Relaxed structures: Pnma SrH2(001) on Cmc21 Ag2GeS3(010)

3 cells of SrH2(001) on 1 of Ag2GeS3(010), with [100] along [001]; the film is strained by +1.9% and +1.8% in the plane and −0.9% along its normal. The learned potential PET-MAD placed the film on the substrate, for up to three pairs of terminations. DFT then relaxed up to 6 Å on each side of the interface, with the rest of the substrate held and the rest of the film rigid, and the same atoms of each slab alone.

The interface (28 Ag, 14 Ge, 60 H, 42 S and 30 Sr atoms), relaxed in r2SCAN+rVV10:
174
Lattice="6.4303 0 0 0 11.7096 0 0 0 53.76" pbc="T T F"
S 1.327 0.003 6.552
S 0.581 4.074 6.821
S 0.574 7.641 6.823
Ge 3.257 0.003 7.418
Ag 2.877 3.694 7.528
Ag 2.874 8.009 7.523
S 4.384 1.795 7.794
S 4.378 9.916 7.791
Ge 0.153 5.856 7.964
Ag 0.551 1.867 8.117
Ag 0.548 9.848 8.117
S 4.197 5.855 8.171
Ag 3.241 1.854 10.062
S 1.04 5.859 10.115
Ag 3.248 9.854 10.065
Ge 3.373 5.855 10.29
S 0.777 1.86 10.597
S 0.781 9.85 10.597
S 3.93 4.009 11.307
S 3.93 7.701 11.307
Ge 0.181 0 11.547
Ag 6.422 4.053 11.63
Ag 6.422 7.657 11.63
S 4.275 0 11.679
S 1.06 0 13.655
Ag 3.207 4.053 13.704
Ag 3.207 7.657 13.704
Ge 3.397 0 13.788
S 0.715 4.009 14.027
S 0.715 7.701 14.027
S 3.93 1.846 14.805
S 3.93 9.864 14.805
Ge 0.181 5.855 15.044
Ag 6.422 1.802 15.127
Ag 6.422 9.908 15.127
S 4.275 5.855 15.177
Ag 3.207 1.802 17.202
S 1.06 5.855 17.152
Ag 3.207 9.908 17.202
Ge 3.397 5.855 17.285
S 0.715 1.846 17.524
S 0.715 9.864 17.524
S 3.93 4.009 18.302
S 3.93 7.701 18.302
Ge 0.181 0 18.542
Ag 6.422 4.053 18.625
Ag 6.422 7.657 18.625
S 4.275 0 18.674
S 1.06 0 20.65
Ag 3.207 4.053 20.699
Ag 3.207 7.657 20.699
Ge 3.397 0 20.783
S 0.715 4.009 21.022
S 0.715 7.701 21.022
S 3.93 1.846 21.8
S 3.93 9.864 21.8
Ge 0.181 5.855 22.039
Ag 6.422 1.802 22.122
Ag 6.422 9.908 22.122
S 4.275 5.855 22.172
S 1.06 5.855 24.147
Ag 3.207 1.802 24.197
Ag 3.207 9.908 24.197
Ge 3.397 5.855 24.28
S 0.689 1.85 24.533
S 0.689 9.861 24.533
S 3.996 4.003 25.254
S 4 7.706 25.254
Ge 0.128 0.001 25.529
S 4.209 0.001 25.687
Ag 0.095 4.049 25.741
Ag 0.101 7.661 25.744
Ag 2.978 4.046 27.498
Ag 2.962 7.656 27.489
S 0.901 0.004 27.658
Ge 3.236 0.001 27.746
S 0.509 4.009 28.214
S 0.504 7.709 28.22
S 3.704 1.827 28.854
S 3.702 9.883 28.852
S 3.872 5.857 29.113
Ge 6.075 5.857 29.051
Ag 6.172 1.683 29.364
Ag 6.167 10.044 29.368
H 0.223 5.855 30.54
H 0.675 1.819 30.852
Sr 2.271 3.823 30.918
Sr 2.27 7.894 30.916
H 0.674 9.898 30.852
Sr 2.362 0.003 31.166
H 4.649 3.87 31.37
H 4.648 7.844 31.37
H 4.705 0.001 31.482
H 2.663 5.858 32.199
H 2.869 2.004 32.34
H 2.869 9.712 32.34
Sr 5.297 1.965 32.633
Sr 5.131 5.857 32.624
Sr 5.297 9.748 32.634
H 0.698 3.943 33.025
H 0.698 7.773 33.024
H 0.788 0.004 33.197
H 3.839 0.004 34.162
H 3.848 3.964 34.163
H 3.848 7.754 34.163
Sr 2.033 1.961 34.631
Sr 1.983 5.861 34.586
Sr 2.033 9.761 34.631
H 6.003 1.967 34.924
H 5.98 5.859 34.893
H 6.003 9.751 34.924
H 1.409 0.008 35.941
H 1.409 3.911 35.941
H 1.409 7.814 35.941
Sr 5.384 0.003 36.219
Sr 5.384 3.906 36.219
Sr 5.384 7.809 36.219
H 3.531 1.954 36.705
H 3.531 5.858 36.705
H 3.531 9.761 36.705
H 0.314 1.956 37.751
H 0.314 5.86 37.751
H 0.314 9.763 37.751
Sr 2.169 0.005 38.239
Sr 2.169 3.908 38.239
Sr 2.169 7.811 38.239
H 4.625 0.006 38.517
H 4.625 3.909 38.517
H 4.625 7.812 38.517
H 2.774 1.953 39.55
H 2.774 5.857 39.55
H 2.774 9.76 39.55
Sr 5.228 1.955 39.831
Sr 5.228 5.858 39.831
Sr 5.228 9.761 39.831
H 0.655 0.005 40.32
H 0.655 3.908 40.32
H 0.655 7.811 40.32
H 3.868 0.004 41.361
H 3.868 3.907 41.361
H 3.868 7.811 41.361
Sr 2.015 1.955 41.851
Sr 2.015 5.858 41.851
Sr 2.015 9.761 41.851
H 5.99 1.953 42.129
H 5.99 5.856 42.129
H 5.99 9.759 42.129
H 1.418 0.004 43.151
H 1.418 3.907 43.151
H 1.418 7.81 43.151
Sr 5.379 0.001 43.397
Sr 5.379 3.905 43.397
Sr 5.379 7.808 43.397
H 3.56 1.952 43.88
H 3.56 5.856 43.88
H 3.56 9.759 43.88
H 0.317 1.951 44.865
H 0.317 5.854 44.865
H 0.317 9.757 44.865
Sr 2.131 3.9 45.519
Sr 2.131 7.803 45.519
Sr 2.131 11.707 45.519
H 4.549 3.901 45.647
H 4.549 7.804 45.647
H 4.549 11.708 45.647
Sr 5.306 1.949 46.842
H 2.888 1.951 46.818
H 2.888 5.854 46.818
Sr 5.306 5.852 46.842
H 2.888 9.757 46.818
Sr 5.306 9.756 46.842
H 0.238 0.004 47.264
H 0.238 3.907 47.264
H 0.238 7.81 47.264

The strained slab of Pnma SrH2(001) alone (60 H and 30 Sr atoms), relaxed in r2SCAN+rVV10:
90
Lattice="6.4303 0 0 0 11.7096 0 0 0 30.24" pbc="T T F"
H 0.69 1.956 6.871
H 0.691 5.859 6.872
H 0.691 9.762 6.872
Sr 2.07 0.005 7.315
H 4.491 0.004 7.292
Sr 2.07 3.908 7.314
H 4.491 3.907 7.29
Sr 2.071 7.811 7.316
H 4.492 7.81 7.291
H 2.815 1.957 8.488
H 2.816 5.859 8.488
H 2.816 9.763 8.488
Sr 5.243 1.956 8.631
Sr 5.244 5.858 8.631
Sr 5.244 9.761 8.631
H 0.627 0.005 9.287
H 0.626 3.909 9.286
H 0.627 7.811 9.288
H 3.819 0.008 10.218
H 3.82 3.91 10.217
H 3.819 7.814 10.217
Sr 1.995 1.96 10.755
Sr 1.995 5.864 10.755
Sr 1.995 9.767 10.756
H 5.951 1.958 10.98
H 5.95 5.862 10.98
H 5.95 9.765 10.98
H 1.385 0.011 12.02
H 1.385 3.915 12.02
H 1.385 7.818 12.02
Sr 5.361 0.006 12.298
Sr 5.361 3.91 12.298
Sr 5.361 7.813 12.298
H 3.508 1.958 12.785
H 3.508 5.861 12.785
H 3.508 9.764 12.785
H 0.29 1.96 13.83
H 0.29 5.863 13.83
H 0.29 9.766 13.83
Sr 2.145 0.008 14.319
Sr 2.145 3.911 14.319
Sr 2.145 7.815 14.319
H 4.601 0.009 14.596
H 4.601 3.912 14.596
H 4.601 7.816 14.596
H 2.75 1.957 15.629
H 2.75 5.86 15.629
H 2.75 9.763 15.629
Sr 5.204 1.958 15.91
Sr 5.204 5.861 15.91
Sr 5.204 9.765 15.91
H 0.632 0.008 16.4
H 0.632 3.911 16.4
H 0.632 7.814 16.4
H 3.844 0.007 17.44
H 3.844 3.911 17.44
H 3.844 7.814 17.44
Sr 1.992 1.958 17.931
Sr 1.992 5.861 17.931
Sr 1.992 9.764 17.931
H 5.966 1.956 18.209
H 5.966 5.859 18.209
H 5.966 9.763 18.209
H 1.394 0.007 19.231
H 1.394 3.91 19.231
H 1.394 7.813 19.231
Sr 5.355 0.005 19.476
Sr 5.355 3.908 19.476
Sr 5.355 7.811 19.476
H 3.536 1.956 19.96
H 3.536 5.859 19.96
H 3.536 9.762 19.96
H 0.293 1.954 20.945
H 0.293 5.857 20.945
H 0.293 9.761 20.945
Sr 2.108 0 21.598
Sr 2.108 3.904 21.598
Sr 2.108 7.807 21.598
H 4.525 0.001 21.726
H 4.525 3.905 21.726
H 4.525 7.808 21.726
H 2.865 1.954 22.898
Sr 5.282 1.953 22.922
H 2.865 5.858 22.898
Sr 5.282 5.856 22.922
H 2.865 9.761 22.898
Sr 5.282 9.759 22.922
H 0.214 0.007 23.344
H 0.214 3.91 23.344
H 0.214 7.813 23.344
